Relaxed crystal structures

Cu10Hg3Zn2Sn5S20 (C2), relaxed in r2SCAN:
{"group": "C2", "cell": {"a": 12.218, "b": 5.508, "c": 24.617, "beta": 90.49}, "sites": [["Cu", "4c", -0.0058, 0, 0.2557], ["Cu", "4c", 0.105, 0.5008, 0.6449], ["Cu", "4c", 0.0957, 0.5053, 0.1529], ["Cu", "4c", 0.1979, 0.0042, 0.0504], ["Cu", "4c", 0.202, -0.0039, 0.5485], ["Hg", "2a", 0, 0.5002, 0], ["Hg", "4c", 0.2081, 0.5016, 0.7958], ["Zn", "4c", 0.0949, -0.0017, 0.4031], ["Sn", "2b", 0, 0.4981, 0.5], ["Sn", "4c", 0.1031, 0.0024, 0.8974], ["Sn", "4c", 0.1915, 0.5002, 0.3067], ["S", "4c", 0.0408, 0.7631, 0.8196], ["S", "4c", 0.0352, 0.7576, 0.3295], ["S", "4c", 0.0581, 0.2393, 0.5754], ["S", "4c", 0.0584, 0.2447, 0.0822], ["S", "4c", 0.1274, 0.2681, 0.2284], ["S", "4c", 0.1469, 0.2398, 0.7151], ["S", "4c", 0.1564, 0.7521, 0.4755], ["S", "4c", 0.1652, 0.7648, 0.9755], ["S", "4c", 0.2351, 0.7461, 0.1217], ["S", "4c", 0.2512, 0.7362, 0.6183]]}

Cu10Hg3Cd2Sn5S20 (C2), relaxed in r2SCAN:
{"group": "C2", "cell": {"a": 12.259, "b": 5.585, "c": 24.863, "beta": 91.07}, "sites": [["Cu", "4c", 0.0003, 0.0015, 0.2506], ["Cu", "4c", 0.0997, 0.5, 0.6495], ["Cu", "4c", 0.0999, 0.502, 0.1502], ["Cu", "4c", 0.1999, 0.0015, 0.05], ["Cu", "4c", 0.2001, -0.0004, 0.5499], ["Hg", "2a", 0, 0.5016, 0], ["Hg", "4c", 0.2, 0.5013, 0.7997], ["Cd", "4c", 0.1001, 0.0007, 0.4002], ["Sn", "2b", 0, 0.5005, 0.5], ["Sn", "4c", 0.1, 0.0015, 0.8998], ["Sn", "4c", 0.2002, 0.501, 0.3003], ["S", "4c", 0.035, 0.762, 0.8234], ["S", "4c", 0.0401, 0.7421, 0.3208], ["S", "4c", 0.0634, 0.2582, 0.576], ["S", "4c", 0.0609, 0.2416, 0.0804], ["S", "4c", 0.1349, 0.262, 0.224], ["S", "4c", 0.1389, 0.2411, 0.7194], ["S", "4c", 0.16, 0.7415, 0.4796], ["S", "4c", 0.165, 0.7618, 0.9761], ["S", "4c", 0.239, 0.7417, 0.1199], ["S", "4c", 0.2366, 0.7583, 0.6236]]}

Pb5Cu10Hg3Zn2S20 (C2), relaxed in r2SCAN:
{"group": "C2", "cell": {"a": 12.398, "b": 5.577, "c": 24.955, "beta": 90.34}, "sites": [["Cu", "4c", -0.0015, 0, 0.2556], ["Cu", "4c", 0.1014, 0.5003, 0.6449], ["Cu", "4c", 0.0986, 0.5051, 0.1528], ["Cu", "4c", 0.1988, 0.005, 0.0504], ["Cu", "4c", 0.2002, -0.0041, 0.5484], ["Hg", "2a", 0, 0.4989, 0], ["Hg", "4c", 0.2044, 0.4994, 0.7959], ["Zn", "4c", 0.0977, -0.0016, 0.4029], ["Pb", "2b", 0, 0.5002, 0.5], ["Pb", "4c", 0.1012, 0.0005, 0.8972], ["Pb", "4c", 0.196, 0.5, 0.3064], ["S", "4c", 0.0349, 0.7502, 0.8155], ["S", "4c", 0.0315, 0.7693, 0.3305], ["S", "4c", 0.0581, 0.2247, 0.5791], ["S", "4c", 0.067, 0.2583, 0.0809], ["S", "4c", 0.1292, 0.2546, 0.224], ["S", "4c", 0.1347, 0.2542, 0.7168], ["S", "4c", 0.1653, 0.7649, 0.4738], ["S", "4c", 0.1671, 0.7536, 0.9795], ["S", "4c", 0.2299, 0.7596, 0.1226], ["S", "4c", 0.2454, 0.7225, 0.6147]]}

Cu10Hg3Zn2Ge5S20 (C2), relaxed in r2SCAN:
{"group": "C2", "cell": {"a": 11.867, "b": 5.407, "c": 24.11, "beta": 91.18}, "sites": [["Cu", "4c", -0.0092, -0.0029, 0.2552], ["Cu", "4c", 0.1082, 0.5, 0.6454], ["Cu", "4c", 0.0944, 0.5036, 0.1529], ["Cu", "4c", 0.1967, 0.0021, 0.0504], ["Cu", "4c", 0.2024, -0.0054, 0.5484], ["Hg", "2a", 0, 0.5009, 0], ["Hg", "4c", 0.2113, 0.5026, 0.7953], ["Zn", "4c", 0.0927, -0.003, 0.4033], ["Ge", "2b", 0, 0.496, 0.5], ["Ge", "4c", 0.1045, 0.0022, 0.8975], ["Ge", "4c", 0.1881, 0.4992, 0.3069], ["S", "4c", 0.0452, 0.775, 0.8242], ["S", "4c", 0.0398, 0.7426, 0.3277], ["S", "4c", 0.0581, 0.255, 0.5715], ["S", "4c", 0.0494, 0.228, 0.0839], ["S", "4c", 0.1256, 0.2818, 0.2328], ["S", "4c", 0.158, 0.2218, 0.7133], ["S", "4c", 0.1484, 0.736, 0.4774], ["S", "4c", 0.164, 0.7771, 0.9711], ["S", "4c", 0.2418, 0.7301, 0.1203], ["S", "4c", 0.2555, 0.7504, 0.6223]]}

Cu10Cd3Zn2Sn5S20 (C2), relaxed in r2SCAN:
{"group": "C2", "cell": {"a": 12.192, "b": 5.505, "c": 24.595, "beta": 90.62}, "sites": [["Cu", "4c", -0.0063, 0, 0.2552], ["Cu", "4c", 0.1054, 0.5025, 0.6455], ["Cu", "4c", 0.0959, 0.5049, 0.1529], ["Cu", "4c", 0.1975, 0.0042, 0.0504], ["Cu", "4c", 0.2019, -0.0017, 0.5485], ["Cd", "2a", 0, 0.5022, 0], ["Cd", "4c", 0.208, 0.5031, 0.7961], ["Zn", "4c", 0.0947, 0, 0.4029], ["Sn", "2b", 0, 0.4996, 0.5], ["Sn", "4c", 0.1032, 0.0033, 0.8976], ["Sn", "4c", 0.1912, 0.5014, 0.3065], ["S", "4c", 0.0423, 0.7613, 0.8199], ["S", "4c", 0.0349, 0.759, 0.3292], ["S", "4c", 0.0582, 0.2415, 0.5756], ["S", "4c", 0.0575, 0.2468, 0.0814], ["S", "4c", 0.1288, 0.2664, 0.2282], ["S", "4c", 0.1481, 0.2421, 0.7161], ["S", "4c", 0.1564, 0.754, 0.4755], ["S", "4c", 0.1639, 0.7631, 0.9755], ["S", "4c", 0.2358, 0.748, 0.1222], ["S", "4c", 0.2512, 0.7382, 0.6184]]}
